Relaxed surfaces of Ga4As3Se (I-42m)

Miller indices refer to the conventional cell with roughly a = 5.9 Å, c = 11.7 Å. A slab's termination, or an adsorbate's site, needn't be the most stable one. Unless it was free, the lattice is the bulk crystal's, which may come from another functional.

A (101) slab (18 As, 24 Ga and 6 Se atoms), relaxed in r2SCAN+rVV10:
48
Lattice="5.7232 0 0 0 12.8666 0 0 0 29.3175" pbc="T T F"
Se 0.047 5.052 7.144
As 5.6 1.058 8.109
As 2.974 7.803 8.078
Ga 4.674 3.272 8.199
Ga 2.293 10.15 8.423
Ga 1.477 5.955 8.859
Ga 4.051 12.078 8.922
As 2.739 3.882 9.573
As 0.038 10.344 9.561
Ga 4.415 8.299 9.948
Ga 1.314 1.825 9.97
As 5.718 6.422 10.833
As 2.753 0.036 10.893
Ga 4.167 4.595 11.437
Ga 1.279 11.056 11.52
Se 5.639 2.61 12.113
Se 2.834 9.054 12.087
Ga 1.336 7.101 12.745
Ga 4.14 0.666 12.775
As 2.785 5.207 13.393
As 5.589 11.642 13.426
Ga 1.392 3.295 14.062
Ga 4.215 9.704 14.058
As 5.629 7.767 14.633
As 2.767 1.35 14.685
Ga 4.254 5.822 15.255
Ga 1.354 12.279 15.26
As 5.646 3.91 15.924
As 2.727 10.341 15.891
Ga 1.279 8.451 16.542
Ga 4.197 2.016 16.572
Se 5.696 0.063 17.231
Se 2.777 6.507 17.204
Ga 4.141 10.928 17.798
Ga 1.305 4.522 17.88
As 5.614 9.081 18.425
As 2.857 2.695 18.485
Ga 4.175 7.291 19.347
Ga 1.553 0.818 19.37
As 5.601 5.235 19.744
As 2.899 11.64 19.757
Ga 1.19 9.906 20.396
Ga 4.338 3.162 20.459
Ga 5.154 11.834 20.894
Ga 1.812 5.845 21.118
As 0.112 1.314 21.24
As 2.738 8.059 21.209
Se 2.908 4.065 22.174

A (101) slab (9 As, 12 Ga and 3 Se atoms), relaxed in r2SCAN+rVV10 with the first 10 atoms held:
24
Lattice="5.7232 0 0 -2.8616 6.4333 0 0 0 28.6554" pbc="T T F"
Ga -1.476 4.601 11.434
Se 0 2.615 12.096
Ga 4.247 0.629 12.758
As 2.862 5.195 13.377
Ga 1.476 3.287 14.078
As 2.862 1.342 14.659
Ga -1.385 5.83 15.239
As 0 3.922 15.94
Ga 4.247 2.055 16.56
Se 0 0.069 17.222
Se 0.038 5.157 7.131
As 0.143 1.223 8.075
Ga -0.966 3.34 8.201
Ga 1.483 5.903 8.888
As 2.818 3.892 9.585
Ga 1.455 1.867 10.024
As 2.883 0.022 10.835
Ga 1.372 4.522 17.883
As 2.901 2.703 18.461
Ga 1.564 0.869 19.408
As 0.11 5.258 19.816
Ga -1.532 3.444 20.509
Ga 2.397 5.496 20.923
As 0.047 1.471 21.209

A (112) slab (24 As, 32 Ga and 8 Se atoms), relaxed in r2SCAN+rVV10 with the first 16 atoms held:
64
Lattice="7.041 0 0 0 16.1876 0 0 0 27.1892" pbc="T T F"
Ga 2.478 0 13.593
Ga 5.89 2.088 13.596
Ga 5.89 6.006 13.596
Ga 2.478 8.094 13.593
Ga 5.89 10.182 13.596
Ga 5.89 14.1 13.596
Ga 2.403 4.047 13.699
Ga 2.403 12.141 13.699
Se 0.063 0 14.449
As 3.584 2.023 14.449
As 0.063 4.047 14.449
As 3.584 6.07 14.449
Se 0.063 8.094 14.449
As 3.584 10.117 14.449
As 0.063 12.141 14.449
As 3.584 14.164 14.449
As 1.104 1.884 7.822
Ga 3.497 2.165 7.838
Ga 0.074 4.101 7.826
As 4.668 4.263 7.845
As 1.435 6.099 7.822
As 1.435 10.088 7.822
As 4.668 11.925 7.845
Ga 0.074 12.086 7.826
Ga 3.497 14.023 7.838
As 1.104 14.304 7.822
Se 4.737 0 7.948
Ga 0.015 8.094 7.863
Se 4.713 8.094 7.922
Ga 1.175 6.152 10.234
Ga 1.175 10.035 10.234
Ga 1.174 1.943 10.25
Ga 4.816 4.093 10.275
Ga 4.731 8.094 10.292
Ga 4.816 12.095 10.275
Ga 1.174 14.244 10.25
Ga 4.754 0 10.419
As 2.395 0 11.166
As 5.921 2.041 11.159
Se 2.392 4.042 11.174
As 5.929 6.098 11.173
As 2.395 8.094 11.16
As 5.929 10.09 11.173
Se 2.392 12.146 11.174
As 5.921 14.147 11.159
Ga 0.083 0 16.915
Ga 3.518 6.116 16.897
Ga 3.518 10.072 16.897
Ga 3.568 1.93 16.987
Ga 0.108 3.978 16.982
Ga 0.108 12.209 16.982
Ga 3.568 14.258 16.987
Ga 0.038 8.094 17.147
Se 4.738 4.051 17.713
Se 4.738 12.137 17.713
As 1.231 6.034 17.836
As 1.231 10.154 17.836
As 4.853 0 17.861
As 1.231 1.959 17.854
As 4.632 8.094 17.884
As 1.231 14.229 17.854
Ga 0.118 0 19.837
Ga 2.895 6.695 19.878
Ga 2.895 9.493 19.878

A (103) slab (24 As, 32 Ga and 8 Se atoms), relaxed in r2SCAN+rVV10:
64
Lattice="5.7232 0 0 0 20.6782 0 0 0 26.6978" pbc="T T F"
Se 5.684 3.354 7.092
As 0.022 7.389 7.608
As 3.03 17.457 7.693
Ga 4.662 5.272 7.963
As 2.947 0.862 8.337
Ga 2.28 15.164 8.289
As 5.541 11.483 8.41
Ga 2.005 19.353 8.777
Ga 1.404 2.75 8.906
Ga 4.77 9.227 8.889
Ga 4.015 13.377 9.053
As 2.74 4.835 9.393
As 0.042 15.146 9.464
Ga 1.256 6.809 9.639
Ga 4.299 17.1 9.735
Se 2.652 8.919 10.233
Se 5.69 19.187 10.283
Ga 4.107 0.631 10.458
Ga 1.034 11.068 10.496
As 5.669 2.483 10.927
As 2.718 12.786 11.101
Ga 4.23 4.462 11.279
Ga 1.384 14.799 11.443
As 5.592 6.468 11.66
As 2.856 16.768 11.764
Ga 4.205 8.44 12.175
Ga 1.468 18.729 12.272
As 2.829 0.088 12.511
As 5.597 10.426 12.587
Ga 1.276 1.964 12.897
Ga 4.073 12.28 13.041
Se 2.703 4.051 13.279
Se 5.565 14.38 13.419
Ga 1.212 6.151 13.656
Ga 4.138 16.467 13.801
As 2.735 8.005 14.111
As 5.691 18.343 14.187
Ga 4.329 20.38 14.426
Ga 1.343 9.991 14.523
As 5.717 1.662 14.933
As 2.731 11.963 15.037
Ga 4.246 3.631 15.255
Ga 1.369 13.969 15.419
As 5.579 5.644 15.597
As 2.808 15.948 15.771
Ga 3.896 7.363 16.201
Ga 1.246 17.8 16.24
Se 2.828 19.922 16.415
Se 5.514 9.512 16.464
Ga 1.438 1.331 16.962
Ga 4.118 11.621 17.058
As 2.904 3.285 17.234
As 5.602 13.596 17.305
Ga 1.154 5.054 17.645
Ga 1.909 9.204 17.809
Ga 4.266 15.681 17.792
Ga 4.867 19.756 17.921
As 2.68 6.947 18.288
Ga 5.141 3.266 18.409
As 0.086 17.569 18.361
Ga 1.8 13.159 18.735
As 0.168 0.974 19.005
As 2.884 11.042 19.09
Se 2.823 15.077 19.606

A (111) slab (18 As, 24 Ga and 6 Se atoms), relaxed in r2SCAN+rVV10 with the first 20 atoms held:
48
Lattice="8.0938 0 0 -4.0469 12.2136 0 0 0 24.9321" pbc="T T F"
As 2.023 2.048 10.325
As 6.07 2.048 10.325
Ga -1.959 9.472 10.788
Ga 1.959 9.472 10.788
As 0 10.873 11.28
Se 4.047 10.873 11.28
Ga 4.047 6.187 11.711
Ga 0 6.145 11.833
As -2.023 7.484 12.235
As 2.023 7.484 12.235
Ga 1.959 2.695 12.697
Ga 6.135 2.695 12.697
As 0 4.095 13.189
Se 4.047 4.095 13.189
Ga 0 11.624 13.62
Ga 4.047 11.581 13.742
As 2.023 0.707 14.144
As 6.07 0.707 14.144
Ga -2.088 8.131 14.607
Ga 2.088 8.131 14.607
As 0 0.256 7.422
Ga 0 6.962 7.407
Se 0 12.198 7.586
Ga -2.179 10.973 7.762
Ga 2.179 10.973 7.762
Ga 1.959 3.998 8.329
Ga 6.135 3.998 8.329
As -1.905 8.708 8.438
As 1.905 8.708 8.438
Ga 4.047 7.577 8.641
As 4.047 5.331 9.423
Se 0 5.427 9.531
Ga 0 0.806 9.861
Ga 4.047 0.751 9.998
Se 0 9.59 15.066
As 4.047 9.556 15.063
Ga 0 4.989 15.518
Ga 4.047 4.99 15.715
As -1.995 6.283 16.182
As 1.995 6.283 16.182
Ga 2.106 1.596 16.5
Ga 5.987 1.596 16.5
Se 0 2.881 16.921
As 4.047 2.965 17.114
Ga 4.047 10.916 17.088
Ga 0 11.031 17.166
As -2.06 11.849 18.084
As 2.06 11.849 18.084
